Relaxed structures from a DFT study of interstitial O near the interface of Al2O3 on GaN(0001)

They can include metastable forms and reference structures, such as a clean host or a free molecule. Learned potentials proposed many of the starting structures, and made any amorphous part.

A periodic cell (Al52Ga75H4N75O80), relaxed in r2SCAN:
286
Lattice="11.4785 0 0 -0.4415 11.47 0 -0.3313 -0.3754 23.6772" pbc="T T T"
N 7.866 5.496 0.033
N 0.793 10.088 0.034
N 8.742 2.455 0.105
N 2.526 4.002 0.084
N 10.957 4.782 0.121
N 6.969 8.553 0.146
N 6.542 0.173 0.228
N 0.339 1.685 0.186
N 4.753 6.262 0.158
N 1.688 7.06 0.245
N 3.913 9.368 0.187
N 10.051 7.831 0.282
N 9.156 10.887 0.277
Ga 5.163 1.483 0.671
Ga 2.16 2.19 0.702
Ga 7.358 3.736 0.668
Ga 4.316 4.468 0.746
Ga 2.548 10.625 0.739
Ga 8.303 0.731 0.845
Ga 10.476 3.005 0.763
Ga 1.226 5.242 0.798
Ga 9.58 6.003 0.796
Ga 6.559 6.749 0.763
Ga 3.488 7.573 0.806
Ga 0.346 8.355 0.826
Ga 5.676 9.828 0.822
Ga 10.966 11.336 0.791
Ga 8.69 9.081 0.878
N 5.188 1.44 2.661
N 2.114 2.198 2.671
N 10.505 2.968 2.715
N 7.399 3.725 2.669
N 4.31 4.487 2.708
N 1.231 5.261 2.738
N 9.616 6.013 2.746
N 6.534 6.785 2.723
N 3.441 7.561 2.745
N 2.543 10.62 2.704
N 10.956 11.372 2.734
N 8.291 0.69 2.772
N 0.358 8.328 2.761
N 8.727 9.088 2.801
N 5.653 9.854 2.758
Ga 3.435 0.933 3.338
Ga 5.644 3.213 3.326
Ga 7.843 5.496 3.35
Ga 4.765 6.27 3.348
Ga 6.511 0.184 3.362
Ga 0.356 1.694 3.354
Ga 8.73 2.482 3.365
Ga 2.552 3.973 3.353
Ga 10.945 4.745 3.378
Ga 1.677 7.041 3.384
Ga 10.063 7.8 3.382
Ga 6.959 8.566 3.397
Ga 3.872 9.355 3.362
Ga 0.799 10.11 3.395
Ga 9.182 10.882 3.391
N 6.521 0.176 5.312
N 3.427 0.93 5.298
N 0.35 1.687 5.313
N 8.744 2.463 5.322
N 5.646 3.218 5.287
N 2.543 3.975 5.312
N 10.946 4.739 5.331
N 7.851 5.509 5.301
N 4.761 6.283 5.301
N 1.666 7.035 5.332
N 10.065 7.801 5.332
N 6.967 8.582 5.339
N 3.869 9.352 5.314
N 0.787 10.101 5.34
N 9.187 10.877 5.339
Ga 5.189 1.441 5.942
Ga 7.41 3.731 5.943
Ga 4.317 4.493 5.917
Ga 6.533 6.787 5.936
Ga 3.435 7.562 5.937
Ga 11.393 -0.09 5.985
Ga 8.29 0.675 5.958
Ga 2.106 2.194 5.968
Ga 10.512 2.955 5.976
Ga 1.228 5.251 5.976
Ga 9.614 6.014 5.951
Ga 0.348 8.315 5.976
Ga 8.747 9.087 5.961
Ga 5.635 9.865 5.952
Ga 2.548 10.623 5.968
N -0.072 -0.102 7.943
N 8.293 0.66 7.914
N 5.179 1.443 7.889
N 2.098 2.191 7.931
N 10.523 2.942 7.94
N 7.419 3.73 7.891
N 4.314 4.502 7.861
N 1.219 5.247 7.946
N 9.61 6.007 7.899
N 6.543 6.804 7.879
N 3.429 7.568 7.884
N 0.35 8.305 7.93
N 8.763 9.087 7.91
N 5.63 9.876 7.901
N 2.537 10.623 7.919
Ga 8.739 2.443 8.534
Ga 5.639 3.227 8.493
Ga 2.573 3.969 8.537
Ga 7.846 5.52 8.542
Ga 4.769 6.294 8.471
Ga 6.975 8.606 8.496
Ga 3.863 9.352 8.534
Ga 6.511 0.196 8.556
Ga 3.428 0.928 8.578
Ga 0.353 1.658 8.629
Ga 10.909 4.742 8.572
Ga 1.683 7.042 8.554
Ga 10.061 7.777 8.555
Ga 0.794 10.077 8.6
Ga 9.198 10.873 8.571
N 5.64 3.251 10.416
N 4.778 6.316 10.389
N 6.982 8.651 10.426
N 6.484 0.242 10.511
N 3.406 0.927 10.534
N 8.742 2.442 10.473
N 2.602 3.965 10.502
N 7.819 5.527 10.501
N 1.704 7.011 10.53
N 10.056 7.743 10.499
N 3.851 9.36 10.479
N 9.225 10.876 10.524
N 0.35 1.621 10.636
N 10.88 4.739 10.55
N 0.809 10.011 10.568
Ga 7.399 3.717 11.033
Ga 1.228 5.209 11.005
Ga 6.506 6.853 11.048
Ga 5.634 9.905 11.047
Ga 10.477 2.922 11.13
Ga 4.383 4.554 11.051
Ga 3.486 7.567 11.089
Ga 8.763 9.092 11.052
Ga 8.283 0.66 11.172
Ga 5.147 1.531 11.178
Ga 2.129 2.21 11.207
Ga 0.334 8.212 11.187
Ga 2.549 10.613 11.191
Ga 9.535 6.019 11.267
Ga -0.501 11.247 11.303
H 8.323 0.608 12.706
O 1.136 5.015 12.843
O 6.559 7.356 12.814
O 4.785 2.023 12.935
O 7.332 3.39 12.866
O 4.794 4.805 12.876
O 3.843 7.456 12.898
O 9.027 8.95 12.886
O 5.343 9.937 12.865
O 0.132 7.761 13.028
O 1.823 2.427 13.064
O 10.387 3.019 13.065
O 9.004 6.115 13.117
O -0.178 10.661 13.127
O 2.598 10.916 13.075
Al 8.106 7.649 13.644
Al 5.633 3.37 13.715
Al 0.486 3.6 13.791
Al 5.274 8.317 13.8
Al 8.734 2.913 13.871
Al 0.831 6.395 13.913
Al 4.197 10.821 13.917
Al 3.996 6.007 13.954
Al 10.503 9.135 13.994
Al 1.623 -0.053 14.211
Al 2.857 2.554 14.537
O 8.624 1.345 14.74
O -0.311 5.272 14.814
O 2.389 6.217 14.793
O 6.954 8.602 14.839
Al 9.319 5.741 14.906
O 5.491 0.455 14.981
O 0.338 0.93 15.045
O 4.104 3.782 14.985
O 4.235 9.372 14.962
O 5.077 6.83 15.057
O 9.602 7.62 15.074
O 2.998 0.921 15.221
O 6.61 2.991 15.225
O 8.977 4.01 15.184
O 0.534 8.899 15.174
O 9.457 10.241 15.181
Al 10.111 0.506 15.345
O 1.346 3.24 15.372
Al 6.986 1.171 15.562
O 7.513 5.929 15.636
O 1.264 10.158 15.554
Al 7.966 9.628 15.915
Al 6.493 7.311 16.124
Al 7.46 4.217 16.295
Al 4.461 0.857 16.476
Al 2.378 6.468 16.548
O 7.249 11.087 16.518
Al 0.609 1.974 16.606
Al -0.189 5.029 16.615
Al 4.368 4.014 16.738
Al 4.035 9.144 16.657
O 10.328 1.36 16.86
O 9.709 5.831 16.947
O 2.579 8.174 16.93
O 0.733 6.402 17.027
Al 9.629 7.62 17.028
Al 0.996 9.093 16.995
O 7.972 8.273 17.072
O 6.127 1.421 17.178
O 3.827 2.412 17.257
O 5.321 8.059 17.342
O 5.942 4.546 17.39
O 3.248 5.229 17.446
O 3.937 10.757 17.431
O -0.089 3.508 17.494
O 10.764 8.928 17.475
O 8.508 3.806 17.768
Al 7.145 0.361 18.048
Al 9.583 2.449 18.008
O 1.505 1.371 18.071
O 1.576 9.851 18.557
O 8.483 1.188 18.742
Al 9.062 5.354 18.689
Al 3.305 2.335 18.945
O 9.7 7.218 19.003
Al 5.073 7.681 19.059
Al 1.523 -0.009 19.216
Al 5.897 4.647 19.222
Al 10.257 9.298 19.16
O 5.888 10.796 19.221
O 2.118 3.67 19.326
Al 4.068 10.659 19.339
O -0.635 11.015 19.344
Al 0.298 3.461 19.389
O 10.707 4.95 19.441
Al 2.932 5.313 19.383
O 4.654 6.019 19.447
O 3.759 8.814 19.448
O 8.665 10.127 19.357
O 10.561 2.183 19.508
O 1.69 6.637 19.51
O 3.387 0.625 19.587
Al 9.846 0.496 19.672
O 4.798 3.28 19.666
O 7.547 5.206 19.709
Al 1.957 8.434 19.694
Al -0.185 6.654 19.807
O 6.502 8.096 19.932
Al 7.092 9.7 19.862
O 0.115 8.487 20.102
O 1.58 -0.263 21.152
O 6.726 2.085 21.339
O 0.538 3.617 21.311
O 3.053 5.115 21.305
O 3.976 10.638 21.318
O 9.308 0.628 21.408
O 5.813 4.768 21.522
O 2.044 8.663 21.498
O 3.407 2.287 21.56
Al 5.235 2.938 21.555
O 8.964 3.851 21.58
Al 7.61 5.13 21.648
O 10.781 6.306 21.552
O 7.222 9.768 21.634
Al 3.165 0.464 21.682
O 8.023 6.922 21.723
O 4.834 7.646 21.749
O 10.013 9.265 21.727
Al 0.475 9.601 21.766
Al 8.342 2.13 21.892
Al 2.233 3.635 21.877
Al 10.608 4.513 21.916
Al 6.633 8.07 21.883
Al 4.483 5.896 21.969
Al 3.677 9.017 22.008
Al 9.634 7.522 22.132
Al 8.751 10.479 22.136
H -0.01 1.288 22.841
H 6.245 -0.23 22.883
H 1.351 6.711 22.901
N 5.263 2.865 23.647
N 3.095 0.511 23.655

A periodic cell (Al52Ga75H4N75O80, charge -2), relaxed in r2SCAN:
286
Lattice="11.4785 0 0 -0.4415 11.47 0 -0.3313 -0.3754 23.6772" pbc="T T T"
N 3.486 0.919 0.01
N 5.661 3.256 0.015
N 11.015 4.805 0.03
N 7.929 5.508 0.042
N 8.803 2.458 0.101
N 2.572 4.018 0.102
N 7.028 8.555 0.132
N 3.945 9.378 0.125
N 0.844 10.149 0.109
N 6.59 0.181 0.212
N 0.39 1.709 0.192
N 4.804 6.27 0.175
N 1.734 7.087 0.228
N 10.126 7.85 0.225
N 9.215 10.885 0.253
Ga 5.22 1.499 0.683
Ga 2.207 2.211 0.713
Ga 10.535 3.046 0.719
Ga 7.427 3.747 0.667
Ga 9.659 6.018 0.74
Ga 2.624 10.651 0.743
Ga 8.356 0.73 0.818
Ga 4.361 4.481 0.75
Ga 1.258 5.265 0.758
Ga 6.613 6.756 0.752
Ga 3.535 7.594 0.778
Ga 0.4 8.383 0.812
Ga 8.751 9.076 0.842
Ga 5.711 9.826 0.767
Ga 11 11.378 0.814
N 5.232 1.453 2.674
N 2.153 2.214 2.684
N 10.548 2.991 2.691
N 7.446 3.737 2.673
N 4.349 4.499 2.716
N 1.267 5.281 2.716
N 9.665 6.032 2.712
N 6.574 6.797 2.717
N 3.479 7.579 2.729
N 5.689 9.866 2.724
N 2.591 10.639 2.711
N 8.331 0.698 2.755
N 0.397 8.35 2.753
N 8.771 9.099 2.777
N 10.989 11.399 2.75
Ga 6.551 0.189 3.349
Ga 3.476 0.952 3.345
Ga 8.778 2.492 3.348
Ga 5.686 3.228 3.325
Ga 2.584 3.994 3.345
Ga 7.892 5.513 3.326
Ga 4.803 6.287 3.333
Ga 0.39 1.722 3.355
Ga 10.984 4.764 3.357
Ga 1.714 7.058 3.365
Ga 10.102 7.813 3.363
Ga 6.996 8.581 3.368
Ga 3.915 9.369 3.351
Ga 0.84 10.132 3.385
Ga 9.216 10.892 3.38
N 6.549 0.186 5.305
N 3.453 0.949 5.307
N 0.378 1.707 5.315
N 8.778 2.473 5.314
N 5.673 3.23 5.289
N 2.567 3.99 5.305
N 10.973 4.752 5.312
N 7.88 5.524 5.282
N 4.786 6.297 5.289
N 1.693 7.052 5.317
N 10.089 7.816 5.316
N 6.989 8.598 5.316
N 3.895 9.369 5.304
N 0.816 10.123 5.333
N 9.214 10.892 5.328
Ga 5.217 1.452 5.948
Ga 7.44 3.745 5.928
Ga 4.339 4.508 5.913
Ga 9.642 6.024 5.932
Ga 6.558 6.801 5.92
Ga 3.463 7.578 5.926
Ga 8.765 9.103 5.943
Ga 5.658 9.875 5.949
Ga -0.061 -0.07 5.981
Ga 8.317 0.686 5.954
Ga 2.132 2.213 5.98
Ga 10.542 2.974 5.979
Ga 1.251 5.267 5.965
Ga 0.373 8.334 5.961
Ga 2.577 10.64 5.971
N -0.06 -0.079 7.937
N 8.309 0.669 7.909
N 5.193 1.449 7.897
N 2.112 2.21 7.944
N 10.548 2.959 7.945
N 7.436 3.741 7.874
N 4.322 4.514 7.856
N 1.233 5.261 7.925
N 9.627 6.01 7.872
N 6.554 6.814 7.863
N 3.448 7.585 7.866
N 0.36 8.329 7.91
N 8.761 9.109 7.884
N 5.633 9.883 7.897
N 2.554 10.642 7.921
Ga 8.758 2.457 8.523
Ga 5.653 3.243 8.484
Ga 7.863 5.533 8.529
Ga 4.777 6.306 8.471
Ga 1.698 7.056 8.527
Ga 10.055 7.79 8.511
Ga 6.98 8.615 8.493
Ga 6.527 0.195 8.56
Ga 3.435 0.944 8.603
Ga 2.577 3.994 8.558
Ga 10.931 4.765 8.585
Ga 3.865 9.361 8.555
Ga 0.805 10.104 8.598
Ga 9.216 10.882 8.576
Ga 0.372 1.67 8.659
N 5.65 3.262 10.4
N 4.769 6.323 10.385
N 10.018 7.757 10.423
N 6.966 8.65 10.418
N 6.499 0.222 10.513
N 8.758 2.451 10.454
N 2.592 4.005 10.518
N 7.826 5.537 10.477
N 1.707 7.039 10.468
N 3.83 9.362 10.503
N 9.235 10.877 10.527
N 3.397 0.951 10.563
N 10.898 4.767 10.559
N 0.808 10.048 10.555
N 0.361 1.627 10.672
Ga 7.416 3.731 11.009
Ga 6.499 6.846 11.041
Ga 8.749 9.088 11.044
Ga 10.491 2.947 11.129
Ga 4.385 4.562 11.064
Ga 1.235 5.278 11.071
Ga 3.463 7.553 11.125
Ga 0.311 8.234 11.075
Ga 5.62 9.887 11.074
Ga 8.301 0.667 11.158
Ga 5.17 1.526 11.156
Ga 2.532 10.634 11.242
Ga 2.128 2.26 11.271
Ga 9.541 6.051 11.282
Ga -0.498 11.236 11.375
H 8.373 0.653 12.692
O 7.367 3.376 12.837
O 6.472 7.317 12.805
O -0.017 7.754 12.802
O 4.891 1.97 12.9
O 4.783 4.752 12.886
O 1.154 5.251 12.905
O 3.721 7.319 12.937
O 8.937 8.918 12.868
O 5.262 9.845 12.879
O 10.378 3.095 13.042
O 1.797 2.687 13.088
O 8.915 6.078 13.081
O 2.55 10.937 13.134
O -0.197 10.602 13.184
Al 5.688 3.34 13.626
Al 8.008 7.625 13.653
Al 8.753 2.874 13.842
Al 0.412 3.841 13.785
Al 5.151 8.198 13.824
Al 4.144 10.733 13.94
Al 10.476 8.985 13.954
Al 3.86 5.841 14.079
Al 0.754 6.684 14.052
Al 1.596 -0.107 14.408
Al 2.675 2.739 14.643
O 8.573 1.321 14.736
O -0.398 5.324 14.768
O 6.82 8.568 14.846
Al 9.216 5.713 14.905
O 5.409 0.385 14.99
O 0.248 0.995 15.01
O 3.912 3.999 15.023
O 2.294 6.234 14.967
O 9.305 7.57 15.043
O 4.091 9.276 14.965
O 5.006 6.754 15.057
O 0.284 8.103 15.069
O 2.948 1.139 15.247
O 6.482 2.97 15.208
O 8.904 3.963 15.164
O 9.412 10.165 15.16
Al 10.056 0.43 15.337
O 1.145 3.376 15.442
Al 6.914 1.119 15.545
O 7.404 5.868 15.646
O 1.321 10.432 15.849
Al 7.9 9.557 15.894
Al 6.382 7.272 16.133
Al 7.396 4.17 16.284
Al 4.375 0.886 16.464
Al -0.222 4.882 16.524
Al 0.777 8.974 16.47
O 7.189 11.04 16.489
Al 0.486 1.911 16.623
Al 2.24 6.439 16.721
Al 3.824 9.142 16.668
Al 4.331 4.089 16.757
O 10.249 1.197 16.905
O 9.669 5.736 16.855
Al 9.501 7.526 17.036
O 2.342 8.188 17.077
O 7.85 8.228 17.098
O 6.078 1.401 17.155
O 3.817 2.48 17.294
O 0.668 6.097 17.347
O 5.156 8.029 17.338
O 10.676 8.878 17.342
O 5.921 4.54 17.406
O 3.883 10.769 17.413
O -0.287 3.397 17.48
O 3.286 5.294 17.543
O 8.436 3.729 17.756
Al 7.043 0.292 18.033
Al 9.515 2.371 18.007
O 1.339 1.524 18.203
O 8.404 1.097 18.747
Al 9.087 5.249 18.667
O 9.655 7.03 18.894
Al 3.452 2.442 19.021
Al 10.335 9.345 19.022
O 1.949 10.09 19.028
Al 5.091 7.656 19.072
Al 5.956 4.641 19.22
O 5.808 10.707 19.2
Al 1.542 0.121 19.323
Al 0.358 3.264 19.309
O 8.709 10.071 19.343
Al 3.787 10.592 19.306
O -0.585 11.011 19.323
O 2.187 3.691 19.365
Al 2.984 5.33 19.448
O 10.469 2.127 19.528
O 10.722 4.794 19.514
O 4.733 5.987 19.524
Al 9.822 0.434 19.637
Al -0.115 6.56 19.567
O 1.784 6.615 19.592
O 3.79 8.685 19.631
O 3.391 0.794 19.654
O 4.913 3.283 19.725
O 7.59 5.151 19.728
Al 1.928 8.432 19.69
O 0.116 8.373 19.773
Al 7.09 9.686 19.82
O 6.545 8.06 19.921
O 1.524 -0.061 21.292
O 0.599 3.481 21.304
O 3.897 10.653 21.304
O 9.341 0.589 21.397
O 6.769 2.047 21.398
O 3.108 5.112 21.359
O 10.878 6.308 21.442
O 1.931 8.704 21.526
O 3.508 2.343 21.645
Al 5.312 2.951 21.613
O 8.999 3.831 21.581
O 5.885 4.762 21.597
Al 7.677 5.126 21.648
O 7.302 9.736 21.602
Al 3.202 0.538 21.699
Al 10.679 4.505 21.727
O 8.112 6.92 21.711
O 10.177 9.284 21.7
O 4.892 7.639 21.794
Al 8.405 2.112 21.878
Al 2.274 3.633 21.886
Al 6.696 8.051 21.855
Al 3.654 8.99 21.89
Al 0.532 9.776 21.884
Al 4.55 5.894 21.977
Al 9.761 7.51 22.049
Al 8.831 10.443 22.104
H 0.073 1.3 22.847
H 6.284 -0.195 22.867
H 1.379 6.749 22.884

A periodic cell (Al52Ga75H4N75O80, charge +1, net moment 1 μB), relaxed in r2SCAN:
286
Lattice="11.4785 0 0 -0.4415 11.47 0 -0.3313 -0.3754 23.6772" pbc="T T T"
N 7.864 5.496 0.036
N 0.792 10.088 0.035
N 8.739 2.457 0.105
N 2.525 4.002 0.084
N 10.955 4.784 0.118
N 6.969 8.554 0.148
N 6.541 0.174 0.227
N 0.337 1.686 0.184
N 4.753 6.262 0.156
N 1.688 7.061 0.244
N 3.913 9.368 0.185
N 10.049 7.832 0.284
N 9.154 10.888 0.277
Ga 5.16 1.484 0.664
Ga 2.159 2.19 0.695
Ga 7.355 3.737 0.662
Ga 4.313 4.469 0.739
Ga 2.546 10.625 0.732
Ga 8.301 0.733 0.84
Ga 10.475 3.008 0.755
Ga 1.224 5.242 0.79
Ga 9.579 6.004 0.79
Ga 6.557 6.75 0.758
Ga 3.487 7.574 0.799
Ga 0.345 8.356 0.82
Ga 5.675 9.828 0.816
Ga 10.965 11.336 0.785
Ga 8.689 9.082 0.873
N 5.188 1.438 2.661
N 2.114 2.197 2.669
N 10.506 2.968 2.712
N 7.4 3.725 2.669
N 4.31 4.486 2.706
N 1.231 5.26 2.736
N 9.617 6.012 2.745
N 6.534 6.784 2.723
N 3.441 7.56 2.743
N 2.543 10.619 2.702
N 10.957 11.372 2.733
N 8.291 0.69 2.771
N 0.359 8.327 2.76
N 8.728 9.088 2.801
N 5.653 9.853 2.756
Ga 3.436 0.931 3.334
Ga 5.645 3.211 3.322
Ga 2.552 3.97 3.349
Ga 7.846 5.494 3.345
Ga 4.767 6.268 3.343
Ga 6.513 0.182 3.359
Ga 0.357 1.693 3.351
Ga 8.733 2.481 3.361
Ga 10.946 4.743 3.374
Ga 1.678 7.039 3.38
Ga 10.064 7.799 3.377
Ga 6.961 8.564 3.392
Ga 3.874 9.353 3.357
Ga 0.8 10.108 3.391
Ga 9.184 10.881 3.387
N 6.522 0.176 5.31
N 3.426 0.93 5.296
N 0.35 1.687 5.311
N 8.745 2.463 5.32
N 5.646 3.218 5.285
N 2.542 3.975 5.309
N 10.946 4.739 5.329
N 7.852 5.509 5.298
N 4.761 6.283 5.298
N 1.666 7.035 5.33
N 10.065 7.801 5.329
N 6.968 8.583 5.336
N 3.869 9.352 5.311
N 0.787 10.101 5.338
N 9.188 10.878 5.337
Ga 5.188 1.442 5.941
Ga 7.409 3.732 5.941
Ga 4.315 4.494 5.916
Ga 6.532 6.789 5.935
Ga 3.434 7.563 5.937
Ga 11.393 -0.088 5.987
Ga 8.29 0.676 5.958
Ga 2.105 2.195 5.97
Ga 10.512 2.957 5.977
Ga 1.226 5.252 5.977
Ga 9.613 6.016 5.951
Ga 0.347 8.316 5.977
Ga 8.746 9.089 5.961
Ga 5.634 9.866 5.951
Ga 2.547 10.624 5.969
N -0.069 -0.103 7.942
N 8.296 0.658 7.911
N 5.18 1.441 7.886
N 2.099 2.189 7.93
N 10.527 2.94 7.939
N 7.422 3.729 7.887
N 4.315 4.5 7.858
N 1.221 5.246 7.944
N 9.613 6.006 7.897
N 6.545 6.802 7.876
N 3.43 7.566 7.881
N 0.352 8.303 7.928
N 8.765 9.086 7.907
N 5.631 9.874 7.898
N 2.539 10.622 7.918
Ga 8.744 2.441 8.537
Ga 5.643 3.225 8.494
Ga 2.576 3.966 8.542
Ga 7.85 5.517 8.546
Ga 4.772 6.291 8.474
Ga 6.979 8.603 8.499
Ga 3.865 9.348 8.538
Ga 6.515 0.193 8.558
Ga 3.431 0.925 8.583
Ga 0.357 1.656 8.637
Ga 10.912 4.739 8.578
Ga 1.686 7.039 8.559
Ga 10.064 7.774 8.56
Ga 0.796 10.074 8.606
Ga 9.202 10.87 8.575
N 5.643 3.25 10.411
N 4.78 6.314 10.388
N 6.983 8.65 10.424
N 6.487 0.239 10.507
N 3.408 0.926 10.533
N 8.746 2.439 10.472
N 2.604 3.965 10.502
N 10.882 4.738 10.55
N 7.821 5.526 10.5
N 1.706 7.01 10.527
N 10.057 7.742 10.498
N 3.852 9.358 10.478
N 9.228 10.874 10.523
N 0.355 1.62 10.638
N 0.811 10.009 10.568
Ga 7.401 3.717 11.038
Ga 1.228 5.209 11.011
Ga 10.479 2.922 11.138
Ga 4.384 4.552 11.056
Ga 6.506 6.851 11.055
Ga 3.487 7.565 11.097
Ga 8.763 9.092 11.059
Ga 5.634 9.904 11.053
Ga 8.284 0.659 11.177
Ga 5.15 1.531 11.179
Ga 2.132 2.211 11.22
Ga 0.334 8.212 11.194
Ga 2.549 10.612 11.198
Ga 9.536 6.019 11.276
Ga -0.499 11.247 11.312
H 8.326 0.596 12.709
O 1.138 5.021 12.845
O 6.561 7.358 12.815
O 4.795 2.022 12.928
O 7.336 3.387 12.863
O 4.803 4.805 12.873
O 3.845 7.449 12.899
O 9.028 8.948 12.887
O 5.341 9.935 12.865
O 0.133 7.761 13.027
O 1.823 2.437 13.07
O 10.387 3.023 13.064
O 9.005 6.113 13.116
O -0.177 10.662 13.127
O 2.598 10.916 13.074
Al 5.635 3.368 13.716
Al 8.107 7.648 13.653
Al 0.481 3.611 13.799
Al 5.274 8.314 13.806
Al 8.735 2.913 13.876
Al 0.835 6.4 13.92
Al 4.196 10.82 13.921
Al 3.998 5.999 13.961
Al 10.501 9.135 14.002
Al 1.624 -0.052 14.218
Al 2.847 2.56 14.553
O 8.626 1.343 14.737
O -0.309 5.269 14.812
O 2.392 6.217 14.796
O 6.954 8.603 14.841
Al 9.32 5.741 14.91
O 5.492 0.457 14.979
O 4.102 3.791 14.98
O 4.234 9.371 14.962
O 0.338 0.929 15.051
O 5.08 6.829 15.058
O 9.603 7.62 15.071
O 2.999 0.921 15.217
O 6.613 2.993 15.222
O 8.981 4.01 15.187
O 0.535 8.897 15.173
O 9.456 10.24 15.182
Al 10.11 0.505 15.351
O 1.34 3.244 15.38
Al 6.988 1.17 15.562
O 7.516 5.932 15.63
O 1.267 10.155 15.553
Al 7.964 9.629 15.918
Al 6.495 7.311 16.127
Al 7.461 4.22 16.294
Al 4.463 0.857 16.474
O 7.25 11.091 16.52
Al 0.604 1.976 16.613
Al -0.187 5.028 16.616
Al 2.378 6.47 16.552
Al 4.368 4.019 16.735
Al 4.034 9.146 16.659
O 10.326 1.361 16.865
O 9.71 5.83 16.945
O 2.58 8.175 16.934
O 0.732 6.404 17.024
Al 9.63 7.62 17.031
Al 0.997 9.092 16.996
O 7.973 8.273 17.072
O 6.126 1.424 17.176
O 3.824 2.415 17.245
O 5.32 8.06 17.343
O 5.942 4.553 17.384
O 3.247 5.229 17.449
O 3.937 10.759 17.432
O -0.092 3.51 17.5
O 10.764 8.929 17.473
O 8.504 3.809 17.769
Al 7.142 0.365 18.049
Al 9.578 2.451 18.013
O 1.513 1.381 18.079
O 1.576 9.852 18.559
O 8.48 1.19 18.747
Al 9.06 5.355 18.69
Al 3.286 2.33 18.928
O 9.7 7.216 19.002
Al 5.073 7.682 19.059
Al 1.523 -0.009 19.219
Al 5.893 4.647 19.214
Al 10.258 9.303 19.157
O 5.887 10.797 19.221
O 2.114 3.672 19.332
Al 4.068 10.66 19.338
O -0.635 11.019 19.341
Al 0.294 3.461 19.392
Al 2.929 5.314 19.383
O 8.667 10.128 19.366
O 10.557 2.184 19.512
O 10.701 4.949 19.454
O 4.652 6.02 19.453
O 1.687 6.638 19.51
O 3.759 8.815 19.455
O 3.386 0.626 19.591
Al 9.845 0.498 19.673
O 4.791 3.281 19.659
O 7.542 5.207 19.708
Al 1.956 8.434 19.693
Al -0.186 6.656 19.808
O 6.501 8.098 19.934
Al 7.09 9.702 19.863
O 0.112 8.491 20.104
O 1.577 -0.262 21.154
O 6.72 2.081 21.343
O 0.535 3.612 21.316
O 3.048 5.117 21.307
O 3.977 10.64 21.321
O 9.308 0.63 21.411
Al 5.228 2.938 21.537
O 5.81 4.764 21.525
O 2.042 8.661 21.5
O 3.409 2.288 21.568
O 8.958 3.852 21.582
Al 7.607 5.13 21.637
O 10.782 6.31 21.556
O 7.218 9.769 21.637
Al 3.166 0.466 21.673
O 8.021 6.92 21.727
O 10.013 9.266 21.735
O 4.835 7.646 21.754
Al 0.473 9.6 21.76
Al 8.339 2.131 21.886
Al 2.232 3.634 21.869
Al 10.605 4.515 21.905
Al 6.632 8.07 21.877
Al 4.482 5.896 21.961
Al 3.677 9.017 22
Al 9.632 7.523 22.129
Al 8.75 10.479 22.132
H -0.012 1.289 22.84
H 6.244 -0.23 22.883
H 1.35 6.712 22.9
N 3.094 0.511 23.655
N 5.262 2.864 23.651
